Relaxed structures from a DFT study of GeI4 adsorbed on α-cristobalite SiO2(101) with 4.9 single silanols per nm²

They can include metastable forms and reference structures, such as a clean host or a free molecule. Learned potentials proposed many of the starting structures, and made any amorphous part.

A slab (GeH16I4O64Si32), relaxed in r2SCAN+rVV10 with the first 40 atoms held:
117
Lattice="12.8567 0 0 -2.0524 12.6918 0 0 0 29" pbc="T T F"
H 7.08 2.814 5
H 3.353 5.987 5
H -0.375 9.16 5
H 8.755 12.333 5
H 1.73 0.184 5.474
H 10.859 3.357 5.474
H 7.132 6.53 5.474
H 3.405 9.703 5.474
O 5.86 1.102 6.332
O 2.133 4.275 6.332
O 11.262 7.448 6.332
O 7.535 10.621 6.332
Si 6.589 2.542 6.355
Si 2.862 5.715 6.355
Si -0.866 8.888 6.355
Si 8.264 12.061 6.355
Si 2.254 0.294 6.843
O 9.267 0.518 6.773
Si 11.383 3.467 6.843
O 5.539 3.691 6.773
Si 7.656 6.64 6.843
O 1.812 6.864 6.773
Si 3.929 9.813 6.843
O 10.941 10.037 6.773
O 0 2.816 6.898
O 9.129 5.989 6.898
O 5.402 9.162 6.898
O 1.675 12.335 6.898
Si 5.232 0.017 7.345
O 2.383 1.84 7.29
Si 1.505 3.19 7.345
O 11.512 5.013 7.29
Si 10.634 6.363 7.345
O 7.785 8.186 7.29
Si 6.907 9.536 7.345
O 4.058 11.358 7.29
O 7.806 2.577 7.414
O 4.078 5.75 7.414
O 0.351 8.923 7.414
O 9.48 12.096 7.414
Si 9.101 1.721 7.85
Si 5.375 4.893 7.846
O 10.411 2.668 7.867
O 6.682 5.843 7.865
Si 1.652 8.065 7.853
O 2.954 9.021 7.862
Si 10.778 11.238 7.857
O -0.774 12.191 7.864
O 5.255 0.651 8.827
O 1.544 3.791 8.843
O 10.673 6.972 8.839
O 6.957 10.177 8.821
O 8.857 1.173 9.349
O 5.139 4.328 9.338
O 1.473 7.496 9.353
O 10.577 10.688 9.366
O 5.537 8.442 10.185
Si 6.287 9.875 10.25
O 1.745 11.658 10.219
Si 4.592 0.377 10.267
O 0.114 2.128 10.295
Si 0.917 3.537 10.306
O 9.278 5.261 10.261
Si 10.049 6.687 10.298
O 3.583 1.58 10.633
O -0.095 4.747 10.643
O 9.008 7.877 10.642
O 5.232 11.044 10.589
Si 5.681 4.503 10.85
Si 9.357 1.3 10.879
Si 1.964 7.699 10.884
Si 11.051 10.854 10.908
O 10.836 0.671 11.005
O 7.15 3.852 10.968
O 3.444 7.092 11.104
O -0.326 10.251 11.115
O 5.822 6.057 11.273
Si 4.994 7.44 11.346
O 2.068 9.264 11.275
O 5.759 0.356 11.386
Si 12.35 1.095 11.371
O 9.471 2.837 11.385
O 2.074 3.532 11.434
Si 8.665 4.24 11.362
O 11.209 6.709 11.421
O 7.443 9.887 11.383
Si 1.218 10.632 11.366
O -1.722 12.404 11.365
Si 5.01 12.162 11.74
O 8.343 0.456 11.814
Si 3.419 2.703 11.794
O 4.669 3.727 11.835
Si -0.307 5.872 11.793
O 0.93 6.913 11.837
Si 8.758 9.021 11.758
O 10.018 10.031 11.846
O 12.463 1.868 12.803
O 8.768 5.025 12.784
O 5.215 8.171 12.791
O 1.394 11.338 12.825
H 6.113 8.116 13.149
O 4.681 11.416 13.15
O -0.492 5.16 13.236
O 8.406 8.322 13.188
H 4.947 10.491 13.223
H 2.293 11.362 13.179
H 3.028 1.113 13.311
O 3.356 2.017 13.259
H -0.343 4.207 13.255
H 8.751 7.431 13.325
H 12.06 1.444 13.57
H 9.047 4.53 13.565
I 6.701 2.077 14.588
I 8.031 12.233 14.762
I 10.392 3.483 15.647
Ge 8.828 1.489 15.771
I 8.352 0.96 18.176

A slab (GeH16I4O64Si32), relaxed in r2SCAN+rVV10 with the first 40 atoms held:
117
Lattice="12.8567 0 0 -2.0524 12.6918 0 0 0 29" pbc="T T F"
H 7.08 2.814 5
H 3.353 5.987 5
H -0.375 9.16 5
H 8.755 12.333 5
H 1.73 0.184 5.474
H 10.859 3.357 5.474
H 7.132 6.53 5.474
H 3.405 9.703 5.474
O 5.86 1.102 6.332
O 2.133 4.275 6.332
O 11.262 7.448 6.332
O 7.535 10.621 6.332
Si 6.589 2.542 6.355
Si 2.862 5.715 6.355
Si -0.866 8.888 6.355
Si 8.264 12.061 6.355
Si 2.254 0.294 6.843
O 9.267 0.518 6.773
Si 11.383 3.467 6.843
O 5.539 3.691 6.773
Si 7.656 6.64 6.843
O 1.812 6.864 6.773
Si 3.929 9.813 6.843
O 10.941 10.037 6.773
O 0 2.816 6.898
O 9.129 5.989 6.898
O 5.402 9.162 6.898
O 1.675 12.335 6.898
Si 5.232 0.017 7.345
O 2.383 1.84 7.29
Si 1.505 3.19 7.345
O 11.512 5.013 7.29
Si 10.634 6.363 7.345
O 7.785 8.186 7.29
Si 6.907 9.536 7.345
O 4.058 11.358 7.29
O 7.806 2.577 7.414
O 4.078 5.75 7.414
O 0.351 8.923 7.414
O 9.48 12.096 7.414
Si 9.106 1.718 7.855
O 10.407 2.675 7.863
Si 5.377 4.893 7.85
O 6.68 5.847 7.864
Si 1.651 8.066 7.853
O 2.953 9.021 7.863
Si 10.779 11.236 7.851
O -0.776 12.194 7.864
O 5.257 0.662 8.821
O 1.51 3.825 8.83
O 10.652 7.016 8.818
O 6.918 10.177 8.825
O 5.175 4.318 9.345
O 10.589 10.646 9.343
O 8.931 1.139 9.354
O 1.468 7.498 9.355
O 9.181 5.364 10.219
O 1.723 11.703 10.226
Si 4.568 0.424 10.254
O 0.033 2.196 10.269
Si 0.836 3.604 10.276
Si 9.968 6.779 10.255
O 5.454 8.538 10.26
Si 6.246 9.952 10.27
O 3.549 1.636 10.571
O -0.161 4.826 10.617
O 8.951 7.988 10.588
O 5.239 11.17 10.6
Si 9.38 1.372 10.895
Si 5.652 4.538 10.877
Si 1.933 7.722 10.892
Si 11.056 10.869 10.878
O 7.123 3.927 11.112
O -0.327 10.27 11.141
O 10.845 0.76 11.188
O 9.502 2.945 11.233
O 5.77 6.103 11.25
O 3.399 7.108 11.157
O -1.685 12.442 11.219
O 2.056 9.291 11.257
O 5.716 0.448 11.394
Si 12.399 1.124 11.387
O 1.999 3.607 11.403
Si 8.667 4.319 11.355
O 11.126 6.805 11.383
Si 4.948 7.484 11.392
O 7.409 9.973 11.396
Si 1.217 10.664 11.371
Si 3.329 2.747 11.73
Si 8.727 9.102 11.746
Si 4.995 12.29 11.75
O 8.309 0.605 11.835
O 4.592 3.752 11.82
Si -0.404 5.959 11.753
O 0.868 6.954 11.836
O 10.002 10.095 11.832
O 8.883 5.015 12.811
O 1.444 11.365 12.826
O -0.187 1.749 12.87
O 5.184 8.146 12.86
H 0.732 1.74 13.171
O 3.022 2.008 13.151
H 9.772 4.945 13.189
O -0.77 5.281 13.185
H 6.087 8.093 13.203
O 8.375 8.381 13.163
H 2.342 11.308 13.18
O 4.642 11.572 13.167
H 3.356 1.11 13.267
H 8.768 7.522 13.356
H 5.074 10.737 13.374
H -0.287 4.505 13.481
I 6.231 3.039 14.722
I 10.273 2.317 14.938
Ge 8.307 3.393 16.081
I 8.748 5.867 16.336
I 8.01 2.399 18.371

A slab (GeH16I4O64Si32), relaxed in r2SCAN+rVV10 with the first 40 atoms held:
117
Lattice="12.8567 0 0 -2.0524 12.6918 0 0 0 29" pbc="T T F"
H 7.08 2.814 5
H 3.353 5.987 5
H -0.375 9.16 5
H 8.755 12.333 5
H 1.73 0.184 5.474
H 10.859 3.357 5.474
H 7.132 6.53 5.474
H 3.405 9.703 5.474
O 5.86 1.102 6.332
O 2.133 4.275 6.332
O 11.262 7.448 6.332
O 7.535 10.621 6.332
Si 6.589 2.542 6.355
Si 2.862 5.715 6.355
Si -0.866 8.888 6.355
Si 8.264 12.061 6.355
Si 2.254 0.294 6.843
O 9.267 0.518 6.773
Si 11.383 3.467 6.843
O 5.539 3.691 6.773
Si 7.656 6.64 6.843
O 1.812 6.864 6.773
Si 3.929 9.813 6.843
O 10.941 10.037 6.773
O 0 2.816 6.898
O 9.129 5.989 6.898
O 5.402 9.162 6.898
O 1.675 12.335 6.898
Si 5.232 0.017 7.345
O 2.383 1.84 7.29
Si 1.505 3.19 7.345
O 11.512 5.013 7.29
Si 10.634 6.363 7.345
O 7.785 8.186 7.29
Si 6.907 9.536 7.345
O 4.058 11.358 7.29
O 7.806 2.577 7.414
O 4.078 5.75 7.414
O 0.351 8.923 7.414
O 9.48 12.096 7.414
Si 1.645 8.064 7.85
Si 9.105 1.719 7.856
O 10.408 2.673 7.864
Si 5.377 4.895 7.854
O 6.681 5.846 7.864
O 2.954 9.014 7.866
Si 10.781 11.239 7.853
O -0.774 12.195 7.863
O 5.264 0.651 8.826
O 1.537 3.833 8.82
O 10.659 6.995 8.828
O 6.933 10.144 8.84
O 1.397 7.492 9.339
O 8.914 1.16 9.361
O 5.174 4.349 9.361
O 10.602 10.673 9.354
O 0.068 2.145 10.199
Si 0.854 3.56 10.249
O 9.205 5.325 10.238
O 1.798 11.626 10.225
Si 4.598 0.371 10.263
Si 9.997 6.741 10.273
O 5.481 8.485 10.276
Si 6.29 9.891 10.296
O 3.549 1.552 10.597
O -0.17 4.757 10.589
O 8.985 7.947 10.618
O 5.278 11.108 10.627
Si 9.385 1.359 10.9
Si 5.637 4.512 10.904
Si 1.912 7.657 10.862
Si 11.08 10.882 10.889
O 3.383 7.015 10.999
O 10.86 0.754 11.137
O 7.119 3.918 11.116
O -0.303 10.273 11.129
O 9.491 2.921 11.303
O 2.049 9.21 11.285
O -1.664 12.448 11.275
O 5.757 0.405 11.391
Si 12.409 1.131 11.362
O 2.01 3.561 11.38
Si 8.66 4.303 11.378
O 5.726 6.06 11.377
O 11.16 6.738 11.398
Si 4.893 7.446 11.373
O 7.447 9.896 11.424
Si 1.25 10.61 11.374
Si 3.32 2.682 11.736
O 8.339 0.563 11.846
O 4.6 3.666 11.813
Si -0.384 5.866 11.751
O 0.894 6.858 11.838
Si 8.794 9.064 11.784
O 10.028 10.107 11.831
Si 5.029 12.24 11.757
O -0.221 1.86 12.806
O 8.832 5.018 12.834
O 5.016 8.232 12.793
O 1.484 11.313 12.827
O 2.953 1.955 13.148
H 0.678 1.801 13.16
H -0.447 4.189 13.231
H 9.72 5.011 13.214
O -0.679 5.124 13.169
H 8.517 7.397 13.231
O 8.664 8.35 13.23
H 2.387 11.269 13.171
O 4.685 11.533 13.184
H 3.328 1.082 13.308
H 5.066 10.661 13.338
H 5.122 7.713 13.599
I 3.001 5.38 14.562
I 6.224 2.672 14.844
I 6.68 6.651 15.679
Ge 5.084 4.692 15.801
I 4.499 4.247 18.201

A slab (GeH16I4O64Si32), relaxed in r2SCAN+rVV10 with the first 40 atoms held:
117
Lattice="12.8567 0 0 -2.0524 12.6918 0 0 0 29" pbc="T T F"
H 7.08 2.814 5
H 3.353 5.987 5
H -0.375 9.16 5
H 8.755 12.333 5
H 1.73 0.184 5.474
H 10.859 3.357 5.474
H 7.132 6.53 5.474
H 3.405 9.703 5.474
O 5.86 1.102 6.332
O 2.133 4.275 6.332
O 11.262 7.448 6.332
O 7.535 10.621 6.332
Si 6.589 2.542 6.355
Si 2.862 5.715 6.355
Si -0.866 8.888 6.355
Si 8.264 12.061 6.355
Si 2.254 0.294 6.843
O 9.267 0.518 6.773
Si 11.383 3.467 6.843
O 5.539 3.691 6.773
Si 7.656 6.64 6.843
O 1.812 6.864 6.773
Si 3.929 9.813 6.843
O 10.941 10.037 6.773
O 0 2.816 6.898
O 9.129 5.989 6.898
O 5.402 9.162 6.898
O 1.675 12.335 6.898
Si 5.232 0.017 7.345
O 2.383 1.84 7.29
Si 1.505 3.19 7.345
O 11.512 5.013 7.29
Si 10.634 6.363 7.345
O 7.785 8.186 7.29
Si 6.907 9.536 7.345
O 4.058 11.358 7.29
O 7.806 2.577 7.414
O 4.078 5.75 7.414
O 0.351 8.923 7.414
O 9.48 12.096 7.414
Si 9.105 1.718 7.851
O 10.407 2.674 7.864
Si 5.378 4.892 7.853
O 6.679 5.849 7.863
Si 1.651 8.063 7.852
O 2.951 9.022 7.863
Si 10.782 11.238 7.853
O -0.775 12.196 7.862
O 5.244 0.667 8.821
O 1.521 3.834 8.823
O 10.636 7.003 8.827
O 6.918 10.184 8.82
O 8.909 1.132 9.344
O 1.466 7.475 9.345
O 5.195 4.314 9.35
O 10.611 10.665 9.354
O 0.03 2.211 10.247
O 5.438 8.548 10.247
Si 4.564 0.452 10.261
Si 0.835 3.616 10.262
O 9.17 5.382 10.28
Si 9.965 6.792 10.276
Si 6.233 9.958 10.258
O 1.721 11.73 10.254
O 3.559 1.67 10.589
O -0.167 4.842 10.579
O 8.965 8.018 10.604
O 5.224 11.179 10.578
Si 9.384 1.366 10.875
Si 5.661 4.546 10.886
Si 1.933 7.708 10.88
Si 11.069 10.903 10.891
O 10.85 0.753 11.135
O 9.503 2.935 11.22
O 7.123 3.928 11.16
O 5.783 6.117 11.233
O 3.399 7.1 11.154
O 2.055 9.284 11.207
O -0.321 10.297 11.179
O -1.67 12.476 11.233
O 5.726 0.473 11.389
Si 12.393 1.15 11.377
O 1.989 3.633 11.396
Si 8.671 4.309 11.397
O 11.132 6.817 11.398
Si 4.947 7.489 11.381
O 7.391 9.986 11.385
Si 1.234 10.66 11.376
Si 3.321 2.787 11.745
Si -0.402 5.951 11.74
Si 8.724 9.146 11.745
Si 4.994 12.296 11.729
O 8.325 0.592 11.832
O 4.592 3.783 11.833
O 0.869 6.949 11.834
O 9.999 10.135 11.829
O -0.237 1.823 12.842
O 5.183 8.155 12.847
O 8.905 4.926 12.88
O 1.517 11.295 12.852
H 2.44 11.27 13.147
O 4.632 11.579 13.148
H 0.641 1.703 13.229
O 2.975 2.07 13.164
H 9.819 4.933 13.195
O -0.75 5.217 13.151
H 6.086 8.109 13.192
O 8.353 8.467 13.175
H -0.339 4.364 13.33
H 3.486 1.299 13.424
H 5.09 10.764 13.379
H 8.946 7.822 13.57
I 7.94 12.101 14.602
I -0.905 11.296 14.861
Ge 9.763 11.228 16.091
I 9.272 8.848 16.766
I 9.894 12.644 18.164
